Relaxed structures: K2Ca2BiAs

Biaxial strain was applied to K2Ca2BiAs in the (001) plane. Positive strain is tensile. The atoms and the rest of the lattice relaxed, so that the only stress is the imposed one.

K2Ca2BiAs (P4mm), relaxed in LDA (CP2K):
{"group": "P4mm", "cell": {"a": 5.126, "c": 7.872}, "sites": [["As", "1b", 0.5, 0.5, 0.8059], ["Bi", "1a", 0, 0, 0.2107], ["Ca", "2c", 0, 0.5, 0.9848], ["K", "1a", 0, 0, 0.6354], ["K", "1b", 0.5, 0.5, 0.3784]]}

K2Ca2BiAs (P4mm), -0.75% biaxial strain in the (001) plane, relaxed in r2SCAN (our DFT code):
{"group": "P4mm", "cell": {"a": 5.202, "c": 8.134}, "sites": [["As", "1b", 0.5, 0.5, 0.8075], ["Bi", "1a", 0, 0, 0.2101], ["Ca", "2c", 0, 0.5, 0.9851], ["K", "1a", 0, 0, 0.635], ["K", "1b", 0.5, 0.5, 0.3772]]}

K2Ca2BiAs (P4mm), -0.75% biaxial strain in the (001) plane, relaxed in PBEsol (our DFT code):
{"group": "P4mm", "cell": {"a": 5.154, "c": 8.07}, "sites": [["As", "1b", 0.5, 0.5, 0.807], ["Bi", "1a", 0, 0, 0.2117], ["Ca", "2c", 0, 0.5, 0.9848], ["K", "1a", 0, 0, 0.6356], ["K", "1b", 0.5, 0.5, 0.3761]]}

K2Ca2BiAs (P4mm), -0.75% biaxial strain in the (001) plane, relaxed in LDA (CP2K):
{"group": "P4mm", "cell": {"a": 5.087, "c": 7.922}, "sites": [["As", "1b", 0.5, 0.5, 0.8038], ["Bi", "1a", 0, 0, 0.2124], ["Ca", "2c", 0, 0.5, 0.985], ["K", "1a", 0, 0, 0.6352], ["K", "1b", 0.5, 0.5, 0.3786]]}

K2Ca2BiAs (P4mm), +0.75% biaxial strain in the (001) plane, relaxed in r2SCAN (our DFT code):
{"group": "P4mm", "cell": {"a": 5.28, "c": 8.031}, "sites": [["As", "1b", 0.5, 0.5, 0.8114], ["Bi", "1a", 0, 0, 0.2067], ["Ca", "2c", 0, 0.5, 0.9848], ["K", "1a", 0, 0, 0.6353], ["K", "1b", 0.5, 0.5, 0.3769]]}

K2Ca2BiAs (P4mm), +0.75% biaxial strain in the (001) plane, relaxed in PBEsol (our DFT code):
{"group": "P4mm", "cell": {"a": 5.231, "c": 7.965}, "sites": [["As", "1b", 0.5, 0.5, 0.8112], ["Bi", "1a", 0, 0, 0.2081], ["Ca", "2c", 0, 0.5, 0.9845], ["K", "1a", 0, 0, 0.6358], ["K", "1b", 0.5, 0.5, 0.3758]]}

K2Ca2BiAs (P4mm), +0.75% biaxial strain in the (001) plane, relaxed in LDA (CP2K):
{"group": "P4mm", "cell": {"a": 5.164, "c": 7.821}, "sites": [["As", "1b", 0.5, 0.5, 0.8081], ["Bi", "1a", 0, 0, 0.2089], ["Ca", "2c", 0, 0.5, 0.9846], ["K", "1a", 0, 0, 0.6356], ["K", "1b", 0.5, 0.5, 0.3781]]}

K2Ca2BiAs (P4mm), +1.5% biaxial strain in the (001) plane, relaxed in r2SCAN (our DFT code):
{"group": "P4mm", "cell": {"a": 5.32, "c": 7.979}, "sites": [["As", "1b", 0.5, 0.5, 0.8135], ["Bi", "1a", 0, 0, 0.2049], ["Ca", "2c", 0, 0.5, 0.9847], ["K", "1a", 0, 0, 0.6355], ["K", "1b", 0.5, 0.5, 0.3767]]}

K2Ca2BiAs (P4mm), +1.5% biaxial strain in the (001) plane, relaxed in PBEsol (our DFT code):
{"group": "P4mm", "cell": {"a": 5.27, "c": 7.911}, "sites": [["As", "1b", 0.5, 0.5, 0.8134], ["Bi", "1a", 0, 0, 0.2062], ["Ca", "2c", 0, 0.5, 0.9843], ["K", "1a", 0, 0, 0.636], ["K", "1b", 0.5, 0.5, 0.3757]]}

K2Ca2BiAs (P4mm), +1.5% biaxial strain in the (001) plane, relaxed in LDA (CP2K):
{"group": "P4mm", "cell": {"a": 5.202, "c": 7.769}, "sites": [["As", "1b", 0.5, 0.5, 0.8104], ["Bi", "1a", 0, 0, 0.2069], ["Ca", "2c", 0, 0.5, 0.9844], ["K", "1a", 0, 0, 0.6358], ["K", "1b", 0.5, 0.5, 0.3779]]}

K2Ca2BiAs (P4mm), +1.5% biaxial strain in the (001) plane, other dimensions held, relaxed in r2SCAN (our DFT code):
{"group": "P4mm", "cell": {"a": 5.32, "c": 8.082}, "sites": [["As", "1b", 0.5, 0.5, 0.8141], ["Bi", "1a", 0, 0, 0.2049], ["Ca", "2c", 0, 0.5, 0.985], ["K", "1a", 0, 0, 0.6344], ["K", "1b", 0.5, 0.5, 0.3765]]}

K2Ca2BiAs (P4mm), +1.5% biaxial strain in the (001) plane, other dimensions held, relaxed in PBEsol (our DFT code):
{"group": "P4mm", "cell": {"a": 5.27, "c": 8.018}, "sites": [["As", "1b", 0.5, 0.5, 0.8141], ["Bi", "1a", 0, 0, 0.2062], ["Ca", "2c", 0, 0.5, 0.9847], ["K", "1a", 0, 0, 0.6349], ["K", "1b", 0.5, 0.5, 0.3754]]}

K2Ca2BiAs (P4mm), +1.5% biaxial strain in the (001) plane, other dimensions held, relaxed in LDA (CP2K):
{"group": "P4mm", "cell": {"a": 5.202, "c": 7.874}, "sites": [["As", "1b", 0.5, 0.5, 0.8108], ["Bi", "1a", 0, 0, 0.2069], ["Ca", "2c", 0, 0.5, 0.9848], ["K", "1a", 0, 0, 0.6346], ["K", "1b", 0.5, 0.5, 0.3782]]}
